Relaxed structures from a DFT study of CF4 adsorbed on Cu(111)

They can include metastable forms and reference structures, such as a clean host or a free molecule. Learned potentials proposed many of the starting structures, and made any amorphous part.

A slab (CCu64F4), relaxed in rev-vdW-DF2 with the first 32 atoms held:
69
Lattice="10.2041 0 0 -5.102 8.837 0 0 0 25" pbc="T T F"
Cu 1.276 0.736 6
Cu 3.826 0.736 6
Cu 6.378 0.736 6
Cu 8.929 0.736 6
Cu 0 2.946 6
Cu 2.551 2.946 6
Cu 5.102 2.946 6
Cu 7.653 2.946 6
Cu -1.276 5.155 6
Cu 1.275 5.155 6
Cu 3.826 5.155 6
Cu 6.378 5.155 6
Cu -2.551 7.364 6
Cu 0 7.364 6
Cu 2.551 7.364 6
Cu 5.102 7.364 6
Cu 0 0 8.083
Cu 2.551 0 8.083
Cu 5.102 0 8.083
Cu 7.653 0 8.083
Cu -1.276 2.209 8.083
Cu 1.275 2.209 8.083
Cu 3.826 2.209 8.083
Cu 6.378 2.209 8.083
Cu -2.551 4.418 8.083
Cu 0 4.418 8.083
Cu 2.551 4.418 8.083
Cu 5.102 4.418 8.083
Cu -3.827 6.628 8.083
Cu -1.276 6.628 8.083
Cu 1.276 6.628 8.083
Cu 3.826 6.628 8.083
Cu -0.033 1.492 10.15
Cu 2.518 1.491 10.149
Cu 5.069 1.492 10.149
Cu 7.62 1.492 10.15
Cu -1.309 3.701 10.15
Cu 1.242 3.7 10.149
Cu 3.794 3.7 10.149
Cu 6.345 3.701 10.15
Cu -2.584 5.91 10.149
Cu -0.034 5.911 10.149
Cu 2.518 5.91 10.148
Cu 5.07 5.91 10.149
Cu -3.859 8.12 10.149
Cu -1.309 8.12 10.149
Cu 1.242 8.12 10.149
Cu 3.794 8.12 10.149
Cu 1.236 0.759 12.21
Cu 3.787 0.759 12.21
Cu 6.337 0.759 12.21
Cu 8.889 0.759 12.21
Cu -0.04 2.969 12.21
Cu 2.511 2.968 12.209
Cu 5.062 2.968 12.21
Cu 7.613 2.969 12.21
Cu -1.316 5.178 12.21
Cu 1.235 5.178 12.205
Cu 3.787 5.178 12.205
Cu 6.338 5.178 12.21
Cu -2.591 7.387 12.21
Cu -0.04 7.387 12.209
Cu 2.511 7.388 12.205
Cu 5.062 7.387 12.209
F 3.522 5.187 15.639
F 1.347 5.369 15.635
F 2.592 7.162 15.637
C 2.486 5.906 16.083
F 2.484 5.906 17.417

A slab (CCu64F4), relaxed in rev-vdW-DF2 with the first 32 atoms held:
69
Lattice="10.2041 0 0 -5.102 8.837 0 0 0 25" pbc="T T F"
Cu 1.276 0.736 6
Cu 3.826 0.736 6
Cu 6.378 0.736 6
Cu 8.929 0.736 6
Cu 0 2.946 6
Cu 2.551 2.946 6
Cu 5.102 2.946 6
Cu 7.653 2.946 6
Cu -1.276 5.155 6
Cu 1.275 5.155 6
Cu 3.826 5.155 6
Cu 6.378 5.155 6
Cu -2.551 7.364 6
Cu 0 7.364 6
Cu 2.551 7.364 6
Cu 5.102 7.364 6
Cu 0 0 8.083
Cu 2.551 0 8.083
Cu 5.102 0 8.083
Cu 7.653 0 8.083
Cu -1.276 2.209 8.083
Cu 1.275 2.209 8.083
Cu 3.826 2.209 8.083
Cu 6.378 2.209 8.083
Cu -2.551 4.418 8.083
Cu 0 4.418 8.083
Cu 2.551 4.418 8.083
Cu 5.102 4.418 8.083
Cu -3.827 6.628 8.083
Cu -1.276 6.628 8.083
Cu 1.276 6.628 8.083
Cu 3.826 6.628 8.083
Cu -0.036 1.493 10.149
Cu 2.516 1.493 10.149
Cu 5.067 1.492 10.15
Cu 7.617 1.493 10.149
Cu -1.311 3.702 10.15
Cu 1.24 3.702 10.15
Cu 3.791 3.702 10.15
Cu 6.342 3.701 10.15
Cu -2.586 5.91 10.15
Cu 5.067 5.91 10.149
Cu -3.862 8.12 10.149
Cu -1.311 8.12 10.15
Cu 1.24 8.12 10.15
Cu 3.791 8.12 10.149
Cu -0.035 5.911 10.15
Cu 2.515 5.911 10.15
Cu 1.233 0.76 12.205
Cu 3.784 0.76 12.21
Cu 6.334 0.76 12.21
Cu 8.885 0.76 12.206
Cu -0.043 2.969 12.209
Cu 2.508 2.969 12.21
Cu 5.059 2.969 12.21
Cu 7.61 2.969 12.21
Cu -1.319 5.178 12.211
Cu 1.232 5.178 12.211
Cu 3.784 5.178 12.211
Cu 6.335 5.178 12.21
Cu -2.594 7.387 12.209
Cu -0.043 7.388 12.211
Cu 2.508 7.387 12.21
Cu 5.059 7.387 12.206
F 1.04 0.872 15.619
F 9.083 0.575 15.657
F 5.319 7.689 15.656
C 0.052 0.105 16.089
F 0.074 0.12 17.423

A slab (CCu64F4), relaxed in rev-vdW-DF2 with the first 32 atoms held:
69
Lattice="10.2041 0 0 -5.102 8.837 0 0 0 25" pbc="T T F"
Cu 1.276 0.736 6
Cu 3.826 0.736 6
Cu 6.378 0.736 6
Cu 8.929 0.736 6
Cu 0 2.946 6
Cu 2.551 2.946 6
Cu 5.102 2.946 6
Cu 7.653 2.946 6
Cu -1.276 5.155 6
Cu 1.275 5.155 6
Cu 3.826 5.155 6
Cu 6.378 5.155 6
Cu -2.551 7.364 6
Cu 0 7.364 6
Cu 2.551 7.364 6
Cu 5.102 7.364 6
Cu 0 0 8.083
Cu 2.551 0 8.083
Cu 5.102 0 8.083
Cu 7.653 0 8.083
Cu -1.276 2.209 8.083
Cu 1.275 2.209 8.083
Cu 3.826 2.209 8.083
Cu 6.378 2.209 8.083
Cu -2.551 4.418 8.083
Cu 0 4.418 8.083
Cu 2.551 4.418 8.083
Cu 5.102 4.418 8.083
Cu -3.827 6.628 8.083
Cu -1.276 6.628 8.083
Cu 1.276 6.628 8.083
Cu 3.826 6.628 8.083
Cu -0.033 1.491 10.149
Cu 2.518 1.492 10.15
Cu 5.068 1.492 10.149
Cu 7.619 1.491 10.148
Cu -1.309 3.702 10.148
Cu 1.243 3.701 10.149
Cu 3.793 3.701 10.149
Cu 6.343 3.702 10.148
Cu -2.584 5.911 10.149
Cu -0.033 5.91 10.15
Cu 2.518 5.91 10.15
Cu 5.069 5.91 10.149
Cu -3.86 8.119 10.15
Cu -1.309 8.12 10.15
Cu 1.242 8.119 10.15
Cu 3.793 8.118 10.149
Cu 1.236 0.759 12.21
Cu 3.786 0.759 12.21
Cu 6.337 0.759 12.209
Cu 8.888 0.758 12.205
Cu -0.04 2.968 12.205
Cu 2.511 2.968 12.21
Cu 5.061 2.969 12.209
Cu 7.612 2.969 12.203
Cu -1.316 5.178 12.209
Cu 1.235 5.178 12.21
Cu 3.786 5.178 12.21
Cu 6.337 5.178 12.21
Cu -2.591 7.387 12.21
Cu -0.04 7.387 12.21
Cu 2.511 7.387 12.21
Cu 5.062 7.387 12.21
F 7.464 2.57 15.628
F -0.625 3.107 15.591
F 8.988 1.009 15.693
C 8.679 2.25 16.082
F 8.688 2.313 17.416

A slab (CCu64F4), relaxed in rev-vdW-DF2 with the first 32 atoms held:
69
Lattice="10.2041 0 0 -5.102 8.837 0 0 0 25" pbc="T T F"
Cu 1.276 0.736 6
Cu 3.826 0.736 6
Cu 6.378 0.736 6
Cu 8.929 0.736 6
Cu 0 2.946 6
Cu 2.551 2.946 6
Cu 5.102 2.946 6
Cu 7.653 2.946 6
Cu -1.276 5.155 6
Cu 1.275 5.155 6
Cu 3.826 5.155 6
Cu 6.378 5.155 6
Cu -2.551 7.364 6
Cu 0 7.364 6
Cu 2.551 7.364 6
Cu 5.102 7.364 6
Cu 0 0 8.083
Cu 2.551 0 8.083
Cu 5.102 0 8.083
Cu 7.653 0 8.083
Cu -1.276 2.209 8.083
Cu 1.275 2.209 8.083
Cu 3.826 2.209 8.083
Cu 6.378 2.209 8.083
Cu -2.551 4.418 8.083
Cu 0 4.418 8.083
Cu 2.551 4.418 8.083
Cu 5.102 4.418 8.083
Cu -3.827 6.628 8.083
Cu -1.276 6.628 8.083
Cu 1.276 6.628 8.083
Cu 3.826 6.628 8.083
Cu -0.033 1.492 10.15
Cu 2.518 1.492 10.15
Cu 5.069 1.491 10.15
Cu 7.62 1.492 10.149
Cu -1.309 3.701 10.15
Cu 1.242 3.701 10.15
Cu 3.793 3.7 10.149
Cu 6.345 3.7 10.149
Cu -2.583 5.91 10.149
Cu -0.033 5.91 10.149
Cu 2.518 5.91 10.149
Cu 5.069 5.91 10.148
Cu -3.859 8.12 10.149
Cu -1.308 8.12 10.149
Cu 1.242 8.12 10.149
Cu 3.793 8.12 10.149
Cu 1.236 0.759 12.21
Cu 3.787 0.759 12.21
Cu 6.338 0.759 12.21
Cu 8.889 0.759 12.21
Cu -0.04 2.969 12.21
Cu 2.511 2.968 12.21
Cu 5.063 2.968 12.209
Cu 7.614 2.968 12.21
Cu -1.315 5.178 12.209
Cu 1.236 5.178 12.21
Cu 3.787 5.178 12.207
Cu 6.339 5.177 12.204
Cu -2.59 7.387 12.208
Cu -0.04 7.387 12.21
Cu 2.511 7.387 12.209
Cu 5.062 7.388 12.205
F 6.454 5.55 15.617
F 5.052 7.222 15.62
F 4.306 5.172 15.691
C 5.284 5.992 16.088
F 5.325 6.024 17.422

A slab (CCu64F4), relaxed in rev-vdW-DF2 with the first 32 atoms held:
69
Lattice="10.2041 0 0 -5.102 8.837 0 0 0 25" pbc="T T F"
Cu 1.276 0.736 6
Cu 3.826 0.736 6
Cu 6.378 0.736 6
Cu 8.929 0.736 6
Cu 0 2.946 6
Cu 2.551 2.946 6
Cu 5.102 2.946 6
Cu 7.653 2.946 6
Cu -1.276 5.155 6
Cu 1.275 5.155 6
Cu 3.826 5.155 6
Cu 6.378 5.155 6
Cu -2.551 7.364 6
Cu 0 7.364 6
Cu 2.551 7.364 6
Cu 5.102 7.364 6
Cu 0 0 8.083
Cu 2.551 0 8.083
Cu 5.102 0 8.083
Cu 7.653 0 8.083
Cu -1.276 2.209 8.083
Cu 1.275 2.209 8.083
Cu 3.826 2.209 8.083
Cu 6.378 2.209 8.083
Cu -2.551 4.418 8.083
Cu 0 4.418 8.083
Cu 2.551 4.418 8.083
Cu 5.102 4.418 8.083
Cu -3.827 6.628 8.083
Cu -1.276 6.628 8.083
Cu 1.276 6.628 8.083
Cu 3.826 6.628 8.083
Cu -0.033 1.492 10.15
Cu 2.518 1.492 10.149
Cu 5.069 1.491 10.149
Cu 7.62 1.492 10.15
Cu -1.308 3.702 10.149
Cu 1.242 3.702 10.149
Cu 3.794 3.701 10.148
Cu 6.345 3.702 10.149
Cu -2.583 5.911 10.149
Cu -0.033 5.911 10.149
Cu 2.517 5.911 10.149
Cu 5.07 5.911 10.148
Cu -3.859 8.12 10.15
Cu -1.308 8.12 10.15
Cu 1.242 8.12 10.149
Cu 3.794 8.12 10.15
Cu 1.236 0.76 12.21
Cu 3.787 0.76 12.209
Cu 6.338 0.76 12.21
Cu 8.889 0.76 12.21
Cu -0.04 2.969 12.21
Cu 2.511 2.969 12.207
Cu 5.063 2.969 12.205
Cu 7.614 2.969 12.21
Cu -1.315 5.178 12.21
Cu 1.236 5.179 12.209
Cu 3.787 5.179 12.203
Cu 6.338 5.178 12.208
Cu -2.59 7.388 12.21
Cu -0.04 7.388 12.21
Cu 2.511 7.388 12.21
Cu 5.063 7.388 12.209
F 4.995 3.293 15.648
F 3.905 5.184 15.617
F 2.812 3.295 15.654
C 3.905 3.932 16.085
F 3.909 3.956 17.419
